Relaxed point defects in Ag2CdGeTe2S2 (C2)

Each is one defect in a periodic cell, named by the atoms that it adds and removes. Nearby atoms may have rearranged, and its site needn't be the most stable one. Unless it was free, the lattice is the bulk crystal's, which may come from another functional.

Cd in place of one Te atom (Ag12Cd7Ge6S12Te11, charge -1, atomic moments summing to 0.6 μB), loosely relaxed in r2SCAN:
48
Lattice="-4.3142 8.94 -5.3735 4.3142 8.94 5.3735 4.8233 0 -10.8644" pbc="T T T"
S 1.046 7.434 -14.43
Ag 2.26 6.287 -12.466
Ag 2.58 12.108 -12.511
Cd 0.637 10.093 -11.606
Cd 4.73 14.828 -10.963
Cd 4.768 2.904 -10.898
Cd 4.736 9.048 -10.843
Te 2.23 8.029 -10.322
Te 2.616 13.157 -9.971
Ag 0.03 9.75 -8.94
S 5.503 10.562 -8.877
S -1.256 7.51 -8.774
S 5.326 4.141 -8.725
Ge 3.429 5.588 -8.351
Ge 3.719 17.746 -8.232
Ge 3.721 11.702 -8.089
S 2.014 10.434 -7.365
Ag 6.45 8.85 -7.288
S 1.895 4.242 -7.213
Ag -0.087 5.87 -7.107
Ag -0.081 11.875 -7.032
Te 4.56 7.078 -6.364
Te -2.202 10.176 -6.248
Te 4.68 13.271 -6.225
Cd 2.54 15.001 -5.53
Cd 2.62 8.84 -5.392
Cd 2.79 2.801 -5.188
Te 6.952 10.115 -4.852
Te 0.424 13.243 -4.666
Te 0.387 7.217 -4.645
Ag 4.946 6.142 -3.785
Ag -1.695 8.871 -3.812
Ag 5.17 11.99 -3.749
S 3.104 10.441 -3.403
S 3.003 4.563 -3.241
Ge 1.321 11.66 -2.794
Ge 1.171 17.527 -2.741
Ge 1.196 5.752 -2.64
S -0.479 10.436 -2.172
S 6.219 7.555 -2.143
S -0.625 4.609 -1.951
Ag 4.083 8.889 -1.622
Te 2.118 13.194 -0.845
Te 2.019 7.251 -0.66
Te 4.701 10.214 0.759
Ag 2.45 5.646 1.628
Ag 2.762 12.037 1.636
S 3.689 7.37 3.215

Cd in place of one Ag atom (Ag11Cd7Ge6S12Te12, charge +1), loosely relaxed in r2SCAN:
48
Lattice="-4.3142 8.94 -5.3735 4.3142 8.94 5.3735 4.8233 0 -10.8644" pbc="T T T"
S 1.109 7.495 -14.233
Ag 2.227 6.059 -12.47
Ag 2.243 12.058 -12.485
Te 0.259 10.25 -11.651
Cd 4.76 3.002 -10.836
Cd 4.818 8.882 -10.83
Te 2.656 7.253 -10.01
Te 2.665 13.232 -10.013
Ag 0.667 9.068 -9.176
S 5.399 4.529 -8.856
S 5.394 10.479 -8.876
S -1.329 7.51 -8.808
Ge 3.617 11.664 -8.159
Ge 3.614 5.706 -8.138
Ge 3.62 17.659 -8.145
S 1.837 4.512 -7.427
S 1.829 10.485 -7.447
Ag -0.21 6.015 -7.144
Ag 6.554 9.065 -7.142
Ag -0.11 12.092 -7.063
Te 4.582 7.25 -6.274
Te -2.192 10.308 -6.251
Te 4.562 13.196 -6.271
Cd 2.47 8.948 -5.468
Cd 2.411 2.964 -5.425
Cd 2.422 14.875 -5.44
Te 0.333 7.193 -4.654
Te 6.968 10.229 -4.654
Te 0.248 13.231 -4.574
Ag 4.978 6.088 -3.788
Cd -1.66 8.979 -3.836
Ag 4.98 12.037 -3.781
S 2.979 4.529 -3.415
S 2.988 10.458 -3.431
Ge 1.212 5.701 -2.664
Ge 1.215 11.655 -2.746
Ge 1.19 17.607 -2.729
S 6.179 7.501 -2.071
S -0.589 4.531 -2.002
S -0.599 10.453 -2.02
Ag 4.193 9.069 -1.693
Te 2.167 7.28 -0.838
Te 2.142 13.173 -0.842
Cd 0.001 14.849 -0.025
Te 4.574 10.243 0.792
Ag 2.561 6.099 1.644
Ag 2.573 12.028 1.654
S 3.735 7.502 3.388

Cd in place of one Ge atom (Ag12Cd7Ge5S12Te12, charge -2), loosely relaxed in r2SCAN:
48
Lattice="-4.3142 8.94 -5.3735 4.3142 8.94 5.3735 4.8233 0 -10.8644" pbc="T T T"
S 1.036 7.521 -14.269
Ag 2.255 6.103 -12.561
Ag 2.305 11.956 -12.479
Te 0.157 10.332 -11.637
Cd 4.794 8.891 -10.875
Cd 4.697 14.878 -10.855
Te 2.655 7.327 -10.169
Te 2.603 13.178 -9.99
Ag 0.719 9.06 -9.239
S 5.712 4.418 -8.914
S 5.402 10.457 -8.869
S -1.308 7.512 -8.81
Cd 3.615 5.576 -8.148
Ge 3.618 11.636 -8.149
Ge 3.619 17.701 -8.149
S 1.52 4.417 -7.381
S 1.831 10.46 -7.431
Ag 6.517 9.053 -7.066
Ag -0.15 12.045 -7.08
Ag -0.269 6.12 -7.016
Te 4.631 13.175 -6.306
Te -2.105 10.183 -6.242
Te 4.582 7.322 -6.127
Cd 2.24 3 -5.483
Cd 2.438 8.89 -5.429
Cd 2.537 14.878 -5.444
Te 7.081 10.329 -4.665
Te 0.241 7.268 -4.554
Te 0.353 13.25 -4.631
Ag 4.94 11.951 -3.816
Ag 4.975 6.103 -3.731
Ag -1.77 9.049 -3.72
S 2.963 4.487 -3.438
S 2.942 10.458 -3.414
Ge 1.207 5.692 -2.717
Ge 1.206 11.694 -2.718
Ge 1.208 17.604 -2.717
S -0.551 4.492 -1.991
S 6.202 7.524 -2.028
S -0.532 10.455 -2.028
Ag 4.188 9.063 -1.723
Te 2.174 7.278 -0.887
Te 2.055 13.238 -0.793
Cd 0.173 3 0.051
Te 4.518 10.181 0.809
Ag 2.66 6.135 1.578
Ag 2.566 12.037 1.662
S 3.724 7.51 3.375

Cd in place of one Ge atom (Ag12Cd7Ge5S12Te12, charge -1, atomic moments summing to 0.7 μB), loosely relaxed in r2SCAN:
48
Lattice="-4.3142 8.94 -5.3735 4.3142 8.94 5.3735 4.8233 0 -10.8644" pbc="T T T"
S 1.051 7.516 -14.275
Ag 2.252 6.034 -12.606
Ag 2.282 11.967 -12.508
Te 0.167 10.317 -11.662
Cd 4.711 14.881 -10.864
Te 2.633 7.363 -10.242
Te 2.616 13.163 -10.004
Ag 0.705 9.071 -9.253
S 5.674 4.458 -8.902
S 5.394 10.421 -8.859
S -1.313 7.525 -8.806
Cd 3.618 5.702 -8.15
Ge 3.618 11.628 -8.149
Ge 3.618 17.657 -8.15
S 1.561 4.459 -7.397
S 1.841 10.422 -7.44
Ag -0.116 12.017 -7.141
Ag -0.29 6.088 -7.037
Ag 6.53 9.069 -7.047
Te 4.62 13.162 -6.293
Te -2.102 10.205 -6.242
Te 4.604 7.361 -6.055
Cd 2.234 3.002 -5.502
Cd 2.416 8.9 -5.38
Cd 2.524 14.881 -5.435
Te 0.348 13.228 -4.657
Te 0.233 7.254 -4.566
Te 7.069 10.316 -4.638
Ag 4.955 11.964 -3.789
Ag 4.981 6.034 -3.689
Ag -1.759 9.057 -3.729
S 2.96 4.486 -3.449
S 2.95 10.476 -3.399
Ge 1.207 5.702 -2.716
Ge 1.206 11.709 -2.716
Ge 1.206 17.629 -2.716
S -0.548 4.488 -1.983
S 6.186 7.516 -2.022
S -0.54 10.476 -2.036
Ag 4.177 9.062 -1.708
Te 2.18 7.26 -0.87
Te 2.063 13.227 -0.774
Cd -0.006 8.9 -0.056
Cd 0.176 3.002 0.068
Te 4.512 10.203 0.809
Ag 2.697 6.093 1.601
Ag 2.528 12.016 1.712
S 3.726 7.524 3.372

Ge in place of one S atom (Ag12Cd6Ge7S11Te12, charge -2), loosely relaxed in r2SCAN:
48
Lattice="-4.3142 8.94 -5.3735 4.3142 8.94 5.3735 4.8233 0 -10.8644" pbc="T T T"
S 1.045 7.442 -14.216
Ag 2.163 11.561 -12.684
Ag 2.278 6.022 -12.472
Te 0.101 10.081 -11.546
Cd 4.772 14.865 -10.894
Cd 4.976 3.042 -10.63
Te 2.667 13.033 -10.32
Te 2.771 7.217 -10.001
Ag 0.84 8.93 -9.038
S -1.312 7.5 -8.855
S 5.392 10.508 -8.835
Ge 5.788 4.553 -8.72
Ge 3.585 11.755 -8.188
Ge 3.564 17.593 -8.177
Ge 3.691 5.551 -8.098
S 1.7 4.593 -7.402
S 1.762 10.604 -7.434
Ag 6.39 8.908 -7.16
Ag -0.252 6.187 -7.021
Ag -0.15 12.276 -7.022
Te -2.064 10.303 -6.259
Te 4.319 7.336 -6.204
Te 4.543 13.237 -6.236
Cd 2.331 2.984 -5.518
Cd 2.371 14.873 -5.461
Cd 2.256 9.028 -5.428
Te 7.047 10.196 -4.726
Te 0.164 7.303 -4.541
Te 0.19 13.333 -4.489
Ag 5.14 5.926 -3.965
Ag 5.143 11.987 -3.791
Ag -1.902 9.141 -3.735
S 2.968 4.518 -3.515
S 2.993 10.566 -3.474
Ge 1.2 5.702 -2.751
Ge 1.194 11.691 -2.718
Ge 1.293 17.702 -2.722
S 6.097 7.425 -2.151
S -0.527 4.485 -1.994
S -0.44 10.318 -1.987
Ag 4.163 9.083 -1.803
Te 2.276 7.214 -0.914
Te 2.136 13.225 -0.828
Cd 0.13 8.822 0.09
Te 4.551 10.207 0.749
Ag 2.589 12.05 1.658
Ag 2.481 6.455 1.792
S 3.826 7.652 3.454

Ge in place of one S atom (Ag12Cd6Ge7S11Te12, charge -1, atomic moments summing to 0.6 μB), loosely relaxed in r2SCAN:
48
Lattice="-4.3142 8.94 -5.3735 4.3142 8.94 5.3735 4.8233 0 -10.8644" pbc="T T T"
S 1.092 7.541 -14.175
Ag 2.527 12.274 -12.515
Ag 2.261 6.1 -12.444
Te 0.286 10.45 -11.798
Cd 4.71 2.967 -10.969
Cd 4.81 8.835 -10.84
Cd 4.837 14.923 -10.806
Te 2.593 7.304 -9.976
Te 2.676 13.261 -9.953
Ag 0.69 9.277 -9.347
Ge 5.483 4.363 -8.969
S -1.242 7.6 -8.893
S 5.394 10.471 -8.889
Ge 3.589 5.621 -8.166
Ge 3.607 17.698 -8.153
Ge 3.64 11.683 -8.122
S 1.675 4.597 -7.434
S 1.843 10.503 -7.442
Ag 6.473 8.896 -7.241
Ag -0.243 6.229 -7.08
Ag -0.194 12.037 -7.117
Te 4.444 7.247 -6.256
Te -2.189 10.27 -6.245
Te 4.657 13.155 -6.226
Cd 2.389 3.052 -5.501
Cd 2.536 14.883 -5.453
Cd 2.393 8.962 -5.421
Te 6.917 10.124 -4.739
Te 0.233 7.319 -4.57
Te 0.406 13.187 -4.633
Ag 4.969 6.18 -3.744
Ag -1.762 9.125 -3.74
Ag 5.025 11.924 -3.728
S 2.976 4.55 -3.459
S 3.023 10.376 -3.317
Ge 1.275 17.667 -2.762
Ge 1.168 5.709 -2.741
Ge 1.262 11.637 -2.707
S -0.649 4.505 -2.161
S 6.174 7.544 -1.994
S -0.512 10.452 -1.969
Ag 3.884 8.759 -1.541
Te 2.146 13.273 -0.878
Te 2.046 6.945 -0.612
Te 4.63 10.23 0.718
Ag 2.582 11.957 1.502
Ag 2.708 5.768 2.067
S 3.823 7.554 3.394

Ge in place of one Te atom (Ag12Cd6Ge7S12Te11, charge -2), loosely relaxed in r2SCAN:
48
Lattice="-4.3142 8.94 -5.3735 4.3142 8.94 5.3735 4.8233 0 -10.8644" pbc="T T T"
S 0.996 7.403 -14.404
Ag 2.275 6.215 -12.559
Ag 2.219 11.91 -12.644
Ge 0.679 10.1 -11.746
Cd 4.666 14.794 -10.952
Cd 4.603 9.101 -10.875
Cd 4.814 3.031 -10.766
Te 2.046 8.047 -10.513
Te 2.612 13.07 -10.031
Ag 0.027 9.734 -9.216
S 5.459 4.535 -8.828
S 5.425 10.499 -8.818
S -1.295 7.506 -8.681
Ge 3.431 5.728 -8.373
Ge 3.649 11.687 -8.075
Ge 3.727 17.65 -8.029
S 1.929 10.406 -7.4
S 2.017 4.251 -7.201
Ag -0.144 11.852 -7.097
Ag -0.014 5.798 -7.04
Ag 6.462 8.997 -7.028
Te 4.55 7.134 -6.283
Te -2.245 10.218 -6.196
Te 4.654 13.254 -6.221
Cd 2.555 8.861 -5.395
Cd 2.527 14.989 -5.428
Cd 2.82 2.671 -5.268
Te 0.393 13.245 -4.701
Te 0.312 7.238 -4.639
Te 7.052 10.218 -4.592
Ag 5.037 6.035 -3.782
Ag -1.768 8.908 -3.762
Ag 5.103 12.087 -3.699
S 3.08 10.493 -3.43
S 2.972 4.545 -3.304
Ge 1.285 11.693 -2.796
Ge 1.192 5.751 -2.676
Ge 1.154 17.576 -2.7
S -0.512 10.517 -2.179
S 6.168 7.495 -2.062
S -0.614 4.584 -1.956
Ag 4.133 9.001 -1.639
Te 1.959 7.395 -0.793
Te 2.101 13.209 -0.835
Te 4.632 10.245 0.807
Ag 2.634 6.013 1.503
Ag 2.635 12.029 1.667
S 3.665 7.458 3.313

Ge in place of one Te atom (Ag12Cd6Ge7S12Te11, charge -1, atomic moments summing to 0.6 μB), loosely relaxed in r2SCAN:
48
Lattice="-4.3142 8.94 -5.3735 4.3142 8.94 5.3735 4.8233 0 -10.8644" pbc="T T T"
S 1.026 7.421 -14.419
Ge -0.562 8.739 -13.48
Ag 2.251 6.211 -12.554
Ag 2.226 11.929 -12.508
Ge 0.645 10.031 -11.674
Cd 4.692 14.818 -10.983
Cd 4.698 9.109 -10.896
Cd 4.79 3.012 -10.834
Te 2.143 8.039 -10.502
Te 2.614 13.138 -9.999
Ag 0.029 9.717 -9.139
S 5.362 4.414 -8.77
S 5.451 10.514 -8.833
S -1.291 7.511 -8.718
Ge 3.433 5.744 -8.31
Ge 3.669 11.69 -8.092
S 1.943 10.415 -7.416
S 1.966 4.303 -7.213
Ag -0.077 5.847 -7.067
Ag 6.473 9 -7.058
Ag -0.133 11.861 -7.094
Te 4.563 7.152 -6.271
Te -2.242 10.217 -6.216
Te 4.651 13.247 -6.226
Cd 2.517 14.983 -5.462
Cd 2.551 8.879 -5.394
Cd 2.835 2.717 -5.284
Te 0.378 13.248 -4.701
Te 0.327 7.246 -4.641
Te 7.02 10.232 -4.622
Ag -1.747 8.924 -3.781
Ag 4.99 6.087 -3.733
Ag 5.079 12.086 -3.696
S 3.069 10.481 -3.414
S 2.987 4.542 -3.316
Ge 1.276 11.696 -2.803
Ge 1.192 5.746 -2.69
Ge 1.155 17.574 -2.718
S -0.528 10.517 -2.174
S 6.209 7.555 -2.073
S -0.62 4.592 -1.977
Ag 4.085 8.958 -1.623
Te 2.097 13.203 -0.842
Te 1.988 7.309 -0.745
Te 4.689 10.257 0.769
Ag 2.536 5.864 1.588
Ag 2.683 12.011 1.643
S 3.657 7.454 3.27

Ge in place of one Ag atom (Ag11Cd6Ge7S12Te12, charge +3), loosely relaxed in r2SCAN:
48
Lattice="-4.3142 8.94 -5.3735 4.3142 8.94 5.3735 4.8233 0 -10.8644" pbc="T T T"
S 1.385 7.633 -14.251
Ag 2.269 5.998 -12.553
Ag 2.24 11.975 -12.497
Te 0.239 10.282 -11.597
Cd 4.706 8.79 -10.842
Cd 4.775 3.067 -10.731
Te 2.738 13.271 -10.108
Te 2.569 7.168 -10.035
Ag 0.68 9.018 -9.174
S 5.306 10.409 -8.928
S 5.392 4.587 -8.789
S -1.306 7.471 -8.777
Ge 3.592 11.686 -8.226
Ge 3.64 17.795 -8.162
Ge 3.545 5.707 -8.12
S 1.748 10.58 -7.53
S 1.758 4.503 -7.426
Ag 6.444 8.989 -7.17
Ag -0.368 5.894 -7.101
Ag -0.094 12.265 -7.032
Te 4.569 13.207 -6.344
Te 4.482 7.22 -6.221
Te -2.117 10.283 -6.17
Cd 2.492 9.07 -5.614
Cd 2.352 2.965 -5.45
Cd 2.459 14.891 -5.46
Te 0.316 7.19 -4.7
Te 6.985 10.256 -4.734
Te 0.208 13.354 -4.547
Ge -1.584 8.891 -3.975
Ag 4.989 12.058 -3.863
Ag 5.01 5.991 -3.763
S 3 10.425 -3.496
S 2.919 4.541 -3.428
Ge 1.216 11.627 -2.898
Ge 1.203 17.542 -2.727
Ge 1.204 5.685 -2.561
S -0.756 10.272 -2.286
S 6.286 7.492 -2.145
S -0.572 4.456 -1.995
Ag 4.287 9.04 -1.756
Te 2.178 7.348 -0.836
Te 2.107 12.938 -0.825
Cd 0.132 14.818 -0.061
Te 4.585 10.18 0.817
Ag 2.475 6.241 1.697
Ag 2.552 11.863 1.754
S 3.75 7.518 3.469

Ge in place of one Ag atom (Ag11Cd6Ge7S12Te12, charge +1), loosely relaxed in r2SCAN:
48
Lattice="-4.3142 8.94 -5.3735 4.3142 8.94 5.3735 4.8233 0 -10.8644" pbc="T T T"
S 0.941 7.276 -14.357
Ag 2.329 11.929 -12.593
Ag 2.199 6.094 -12.504
Te 0.285 10.172 -11.745
Cd 4.842 2.977 -10.825
Te 2.691 7.287 -10.053
Te 2.579 13.116 -10.073
Ag 0.69 9.094 -9.201
S 5.396 10.502 -8.857
S 5.415 4.53 -8.833
S -1.304 7.529 -8.834
Ge 3.629 5.739 -8.16
Ge 3.597 11.666 -8.158
Ge 3.573 17.563 -8.213
S 1.848 4.567 -7.411
S 1.795 10.502 -7.435
Ag -0.124 6.151 -7.101
Ag 6.504 9.038 -7.129
Ag -0.2 12.09 -7.044
Te 4.554 13.204 -6.283
Te 4.509 7.278 -6.249
Te -2.134 10.151 -6.095
Cd 2.465 2.944 -5.468
Cd 2.418 14.894 -5.465
Cd 2.408 9.016 -5.417
Te 7.007 10.232 -4.684
Te 0.186 7.339 -4.558
Te 0.299 13.243 -4.565
Ag 4.966 6.023 -3.814
Ag 5.089 12.089 -3.796
Ge -1.905 8.914 -3.54
S 2.909 4.531 -3.424
S 3.102 10.512 -3.424
Ge 1.16 5.734 -2.656
Ge 1.366 11.741 -2.717
Ge 1.212 17.59 -2.707
S 6.105 7.48 -2.096
S -0.597 4.529 -1.958
S -0.392 10.523 -2.04
Ag 4.187 9.105 -1.636
Te 2.173 7.283 -0.84
Te 2.245 13.271 -0.812
Cd -0.111 14.694 -0.184
Cd 0.035 8.947 0.013
Te 4.617 10.274 0.845
Ag 2.572 6.078 1.619
Ag 2.574 12.043 1.664
S 3.715 7.509 3.357

Ge in place of one Cd atom (Ag12Cd5Ge7S12Te12, charge +2), relaxed in r2SCAN:
48
Lattice="-4.3142 8.94 -5.3735 4.3142 8.94 5.3735 4.8233 0 -10.8644" pbc="T T T"
S 1.119 7.498 -14.254
Ag 2.304 12.064 -12.613
Ag 2.193 6.016 -12.477
Te 0.273 10.332 -11.676
Ge 4.81 3.053 -10.861
Cd 4.801 8.953 -10.861
Cd 4.806 14.845 -10.858
Te 2.607 7.312 -10.068
Te 2.632 13.181 -10.063
Ag 0.597 9.158 -9.2
S 5.364 4.421 -9.06
S 5.34 10.468 -8.828
S -1.374 7.603 -8.721
Ge 3.521 5.709 -8.255
Ge 3.544 11.645 -8.153
Ge 3.708 17.662 -8.138
S 1.792 4.515 -7.485
S 1.789 10.434 -7.4
Ag -0.224 6.054 -7.094
Ag 6.485 9.057 -7.073
Ag -0.158 12.033 -6.999
Te 4.569 7.134 -6.324
Te 4.479 13.239 -6.307
Te -2.326 10.396 -6.115
Cd 2.401 3.018 -5.426
Cd 2.4 8.83 -5.426
Cd 2.403 14.991 -5.427
Te 7.122 10.408 -4.73
Te 0.324 13.24 -4.556
Te 0.23 7.13 -4.534
Ag 4.938 12.043 -3.857
Ag 5.032 6.058 -3.767
Ag -1.685 9.044 -3.771
S 3.013 4.52 -3.371
S 3.006 10.434 -3.449
Ge 1.249 11.648 -2.703
Ge 1.091 17.664 -2.716
Ge 1.28 5.707 -2.599
S 6.173 7.601 -2.131
S -0.549 10.476 -2.027
S -0.561 4.408 -1.812
Ag 4.199 9.149 -1.652
Te 2.181 7.319 -0.786
Te 2.162 13.188 -0.796
Te 4.53 10.329 0.821
Ag 2.63 6.033 1.618
Ag 2.485 12.051 1.738
S 3.678 7.505 3.405
